Relaxed surfaces of ZnMgS2 (Pna21)

Miller indices refer to the conventional cell with roughly a = 6.8 Å, b = 7.8 Å, c = 6.4 Å. A slab's termination, or an adsorbate's site, needn't be the most stable one. Unless it was free, the lattice is the bulk crystal's, which may come from another functional.

A (010) slab with H added as an adsorbate (1 H, 4 Mg, 8 S and 4 Zn atoms, net moment 1 μB), relaxed in RPBE with the first 8 atoms held:
17
Lattice="6.4809 0 0 0 6.9126 0 0 0 20.4129" pbc="T T F"
S 2.468 4.021 5.799
S 5.581 6.497 5.892
Mg 0.176 4.401 6.383
Zn 3.419 5.992 6.43
Mg 3.156 2.834 7.828
Zn 6.385 0.565 7.858
S 2.33 0.486 7.959
S 5.665 2.869 8.026
S 5.658 6.32 9.881
S 2.34 3.946 9.952
Zn 6.404 4.035 10.028
Mg 3.149 6.306 10.083
Mg 0.172 0.893 11.548
Zn 3.318 2.663 11.708
S 5.664 3.048 12.026
S 2.471 0.567 12.116
H 3.572 3.685 13.025

A (010) slab with H added as an adsorbate (1 H, 4 Mg, 8 S and 4 Zn atoms, net moment 1 μB), relaxed in RPBE with the first 8 atoms held:
17
Lattice="6.4809 0 0 0 6.9126 0 0 0 20.4129" pbc="T T F"
S 2.468 4.021 5.799
S 5.581 6.497 5.892
Mg 0.176 4.401 6.383
Zn 3.419 5.992 6.43
Mg 3.156 2.834 7.828
Zn 6.385 0.565 7.858
S 2.33 0.486 7.959
S 5.665 2.869 8.026
S 2.329 3.976 9.948
S 5.675 6.304 9.887
Zn 6.415 3.991 10.054
Mg 3.147 6.343 10.122
H 4.277 1.386 10.207
Zn 3.425 2.42 11.346
Mg 0.122 0.948 11.556
S 5.552 3.064 12.027
S 2.386 0.541 12.195

A (010) slab with H added as an adsorbate (1 H, 4 Mg, 8 S and 4 Zn atoms, net moment 1 μB), relaxed in RPBE with the first 8 atoms held:
17
Lattice="6.4809 0 0 0 6.9126 0 0 0 20.4129" pbc="T T F"
S 2.468 4.021 5.799
S 5.581 6.497 5.892
Mg 0.176 4.401 6.383
Zn 3.419 5.992 6.43
Mg 3.156 2.834 7.828
Zn 6.385 0.565 7.858
S 2.33 0.486 7.959
S 5.665 2.869 8.026
S 5.643 6.371 9.935
S 2.459 3.972 10.008
Zn 6.46 4.027 10.049
Mg 3.136 6.366 10.114
Mg 0.006 1.26 11.442
Zn 3.222 2.575 11.69
S 2.226 0.58 12.102
S 5.142 2.723 13.02
H 4.663 1.847 13.951

A (010) slab with H added as an adsorbate (1 H, 4 Mg, 8 S and 4 Zn atoms, net moment 1 μB), relaxed in RPBE with the first 8 atoms held:
17
Lattice="6.4809 0 0 0 6.9126 0 0 0 20.4129" pbc="T T F"
S 2.468 4.021 5.799
S 5.581 6.497 5.892
Mg 0.176 4.401 6.383
Zn 3.419 5.992 6.43
Mg 3.156 2.834 7.828
Zn 6.385 0.565 7.858
S 2.33 0.486 7.959
S 5.665 2.869 8.026
S 5.642 6.373 9.945
S 2.473 3.973 10.016
Zn 6.466 4.021 10.047
Mg 3.133 6.371 10.111
Mg 6.468 1.288 11.452
Zn 3.215 2.584 11.711
S 2.209 0.583 12.086
H 5.639 3.691 12.924
S 5.014 2.519 13.194

A (010) slab (4 Mg, 8 S and 4 Zn atoms), relaxed in RPBE with the first 8 atoms held:
16
Lattice="6.4809 0 0 0 6.9126 0 0 0 20.4129" pbc="T T F"
S 2.468 4.021 5.799
S 5.581 6.497 5.892
Mg 0.176 4.401 6.383
Zn 3.419 5.992 6.43
Mg 3.156 2.834 7.828
Zn 6.385 0.565 7.858
S 2.33 0.486 7.959
S 5.665 2.869 8.026
S 5.669 6.326 9.888
S 2.331 3.946 9.95
Zn 6.39 4.028 10.052
Mg 3.161 6.292 10.081
Mg 0.181 0.951 11.527
Zn 3.425 2.538 11.477
S 5.585 3.045 12.019
S 2.473 0.566 12.111

A (320) slab with H added as an adsorbate (1 H, 16 Mg, 32 S and 16 Zn atoms), relaxed in RPBE with the first 32 atoms held:
65
Lattice="6.4809 0 0 0 27.6785 0 0 0 20.4497" pbc="T T F"
S 5.704 24.714 5.74
S 2.337 27.15 5.695
S 5.571 4.106 5.823
S 2.336 6.396 5.833
S 5.732 17.658 5.922
S 2.481 20.256 5.885
S 5.58 10.875 5.985
S 2.476 13.363 6.028
Mg 3.394 25.075 6.273
Zn 0.194 26.702 6.317
Zn 3.396 4.463 6.417
Zn 0.161 6.035 6.423
Mg 3.438 18.116 6.428
Mg 0.155 12.966 6.522
Mg 0.204 19.79 6.462
Zn 3.424 11.35 6.555
Mg 3.129 0.594 7.708
Mg 6.373 2.877 7.785
Mg 3.143 7.534 7.849
Mg 6.398 23.622 7.814
S 5.647 0.48 7.866
S 2.406 2.977 7.95
Zn 6.385 9.796 7.9
Zn 6.404 16.696 7.948
Zn 3.159 21.306 7.86
S 5.66 7.499 7.985
S 2.326 9.887 8.018
Zn 3.164 14.419 8.012
S 2.429 23.606 7.994
S 2.348 16.678 8.08
S 5.579 21.275 8.053
S 5.585 14.444 8.162
S 2.345 27.062 9.786
S 5.561 3.937 9.944
S 2.338 20.233 9.897
S 5.588 24.827 9.87
Zn 6.406 27.084 9.935
Zn 3.118 4.053 10.047
Mg 6.466 6.245 10.003
S 2.454 6.337 9.97
S 5.629 10.87 9.981
S 5.667 17.903 9.957
Zn 3.163 24.81 10.002
S 2.409 13.345 10.076
Mg 3.155 17.885 10.137
Zn 6.399 20.202 10.09
Mg 3.119 10.931 10.189
Mg 6.376 13.257 10.241
Mg 3.399 0.863 11.42
Zn 0.19 2.465 11.392
Zn 0.238 9.576 11.547
Mg 3.445 21.718 11.488
Mg 0.199 23.389 11.522
Zn 3.428 14.802 11.629
Mg 0.148 16.44 11.684
S 5.716 0.458 11.922
S 2.341 2.95 11.966
S 5.624 7.543 12.037
S 2.491 23.849 12.029
S 5.721 21.251 12.066
Zn 2.785 7.509 12.183
S 2.461 16.792 12.21
S 2.337 9.884 12.258
S 5.573 14.362 12.256
H 0.049 7.076 12.949

A (320) slab with H added as an adsorbate (1 H, 16 Mg, 32 S and 16 Zn atoms, net moment 1 μB), relaxed in RPBE with the first 32 atoms held:
65
Lattice="6.4809 0 0 0 27.6785 0 0 0 20.4497" pbc="T T F"
S 5.704 24.714 5.74
S 2.337 27.15 5.695
S 5.571 4.106 5.823
S 2.336 6.396 5.833
S 5.732 17.658 5.922
S 2.481 20.256 5.885
S 5.58 10.875 5.985
S 2.476 13.363 6.028
Mg 3.394 25.075 6.273
Zn 0.194 26.702 6.317
Zn 3.396 4.463 6.417
Zn 0.161 6.035 6.423
Mg 3.438 18.116 6.428
Mg 0.155 12.966 6.522
Mg 0.204 19.79 6.462
Zn 3.424 11.35 6.555
Mg 3.129 0.594 7.708
Mg 6.373 2.877 7.785
Mg 3.143 7.534 7.849
Mg 6.398 23.622 7.814
S 5.647 0.48 7.866
S 2.406 2.977 7.95
Zn 6.385 9.796 7.9
Zn 6.404 16.696 7.948
Zn 3.159 21.306 7.86
S 5.66 7.499 7.985
S 2.326 9.887 8.018
Zn 3.164 14.419 8.012
S 2.429 23.606 7.994
S 2.348 16.678 8.08
S 5.579 21.275 8.053
S 5.585 14.444 8.162
S 2.344 27.062 9.785
S 5.558 3.936 9.942
S 2.338 20.232 9.897
S 5.588 24.827 9.87
Zn 6.405 27.085 9.936
Zn 3.111 4.067 10.048
Mg 6.477 6.237 9.991
S 2.454 6.348 9.979
S 5.636 10.881 9.972
S 5.669 17.903 9.957
Zn 3.163 24.811 10.002
S 2.416 13.336 10.078
Mg 3.157 17.885 10.137
Zn 6.4 20.202 10.089
Mg 3.127 10.915 10.194
Mg 6.383 13.262 10.239
Mg 3.398 0.867 11.416
Zn 0.189 2.466 11.39
Zn 0.263 9.581 11.521
Mg 3.445 21.719 11.487
Mg 0.198 23.39 11.522
Zn 3.431 14.799 11.626
Mg 0.15 16.441 11.685
S 5.714 0.459 11.921
S 5.555 7.594 11.944
S 2.338 2.952 11.963
S 2.491 23.849 12.029
S 5.721 21.251 12.066
S 2.351 9.84 12.249
S 2.464 16.789 12.208
Zn 2.807 7.452 12.259
S 5.577 14.363 12.255
H 6.323 7.107 12.953

A (320) slab (16 Mg, 32 S and 16 Zn atoms), relaxed in RPBE with the first 32 atoms held:
64
Lattice="6.4809 0 0 0 27.6785 0 0 0 20.4497" pbc="T T F"
S 5.704 24.714 5.74
S 2.337 27.15 5.695
S 5.571 4.106 5.823
S 2.336 6.396 5.833
S 5.732 17.658 5.922
S 2.481 20.256 5.885
S 5.58 10.875 5.985
S 2.476 13.363 6.028
Mg 3.394 25.075 6.273
Zn 0.194 26.702 6.317
Zn 3.396 4.463 6.417
Zn 0.161 6.035 6.423
Mg 3.438 18.116 6.428
Mg 0.155 12.966 6.522
Mg 0.204 19.79 6.462
Zn 3.424 11.35 6.555
Mg 3.129 0.594 7.708
Mg 6.373 2.877 7.785
Mg 3.143 7.534 7.849
Mg 6.398 23.622 7.814
S 5.647 0.48 7.866
S 2.406 2.977 7.95
Zn 6.385 9.796 7.9
Zn 6.404 16.696 7.948
Zn 3.159 21.306 7.86
S 5.66 7.499 7.985
S 2.326 9.887 8.018
Zn 3.164 14.419 8.012
S 2.429 23.606 7.994
S 2.348 16.678 8.08
S 5.579 21.275 8.053
S 5.585 14.444 8.162
S 2.345 27.064 9.787
S 5.566 3.942 9.932
S 2.338 20.234 9.897
S 5.588 24.83 9.87
Zn 6.405 27.088 9.938
Zn 3.144 4.033 10.05
S 2.418 6.33 9.964
S 5.644 10.853 9.999
S 5.668 17.903 9.956
Zn 3.163 24.812 10.002
Mg 6.383 6.295 10.1
S 2.404 13.35 10.083
Mg 3.156 17.887 10.137
Zn 6.399 20.202 10.09
Mg 3.13 10.953 10.166
Mg 6.367 13.237 10.243
Mg 3.397 0.863 11.427
Zn 0.185 2.479 11.395
Zn 3.397 7.794 11.526
Zn 0.149 9.365 11.532
Mg 3.444 21.719 11.489
Mg 0.197 23.391 11.522
Zn 3.431 14.808 11.632
Mg 0.149 16.434 11.679
S 5.717 0.466 11.922
S 2.34 2.955 11.965
S 2.491 23.85 12.028
S 5.571 7.431 12.115
S 2.325 9.723 12.125
S 5.721 21.252 12.065
S 2.459 16.795 12.209
S 5.573 14.359 12.255
